Relaxed crystal structures

Na3Cu3P2 (R-3m), relaxed in HSEsol:
{"group": "R-3m", "cell": {"a": 5.173, "c": 18.96}, "sites": [["Na", "3b", 0, 0, 0.5], ["Na", "6c", 0, 0, 0.0938], ["Cu", "9e", 0.5, 0, 0], ["P", "6c", 0, 0, 0.2457]]}

KNa2Cu3P2 (R-3m), relaxed in HSEsol:
{"group": "R-3m", "cell": {"a": 5.284, "c": 19.262}, "sites": [["K", "3b", 0, 0, 0.5], ["Na", "6c", 0, 0, 0.0919], ["Cu", "9e", 0.5, 0, 0], ["P", "6c", 0, 0, 0.2486]]}

KCu2P (P4/nmm), relaxed in HSEsol:
{"group": "P4/nmm", "origin": 2, "cell": {"a": 5.359, "c": 6.076}, "sites": [["K", "2b", 0.75, 0.25, 0.5], ["Cu", "4d", 0, 0, 0], ["P", "2c", 0.25, 0.25, 0.194]]}

NaAu2P (P4/nmm), relaxed in HSEsol:
{"group": "P4/nmm", "origin": 2, "cell": {"a": 5.733, "c": 5.095}, "sites": [["Na", "2b", 0.75, 0.25, 0.5], ["Au", "4d", 0, 0, 0], ["P", "2c", 0.25, 0.25, 0.2601]]}

K3Cu3PN (R3m), relaxed in HSEsol:
{"group": "R3m", "cell": {"a": 5.754, "c": 17.51}, "sites": [["K", "3a", 0, 0, 0.505], ["K", "3a", 0, 0, 0.1162], ["K", "3a", 0, 0, 0.9201], ["Cu", "9b", 0.4846, 0.5154, 0.0002], ["P", "3a", 0, 0, 0.7394], ["N", "3a", 0, 0, 0.271]]}

CsNa2Cu3P2 (R-3m), relaxed in HSEsol:
{"group": "R-3m", "cell": {"a": 5.295, "c": 21.486}, "sites": [["Cs", "3b", 0, 0, 0.5], ["Na", "6c", 0, 0, 0.0779], ["Cu", "9e", 0.5, 0, 0], ["P", "6c", 0, 0, 0.2572]]}

K2NaCu3P2 (R3m), relaxed in HSEsol:
{"group": "R3m", "cell": {"a": 5.464, "c": 19.634}, "sites": [["K", "3a", 0, 0, 0.5], ["K", "3a", 0, 0, 0.0918], ["Na", "3a", 0, 0, 0.907], ["Cu", "9b", 0.4992, 0.5008, -0.0014], ["P", "3a", 0, 0, 0.7457], ["P", "3a", 0, 0, 0.2514]]}

NaCu2P (C2/m), relaxed in PBEsol:
{"group": "C2/m", "cell": {"a": 8.198, "b": 5.63, "c": 5.939, "beta": 97}, "sites": [["Na", "4i", 0.0712, 0, 0.2934], ["Cu", "2b", 0, 0.5, 0], ["Cu", "4e", 0.25, 0.25, 0], ["Cu", "2d", 0, 0.5, 0.5], ["P", "4i", 0.7067, 0, 0.2817]]}

K2CuP (Cmcm), relaxed in HSEsol:
{"group": "Cmcm", "cell": {"a": 9.769, "b": 7.345, "c": 5.699}, "sites": [["K", "8g", 0.168, 0.6438, 0.25], ["Cu", "4a", 0, 0, 0], ["P", "4c", 0, 0.233, 0.25]]}
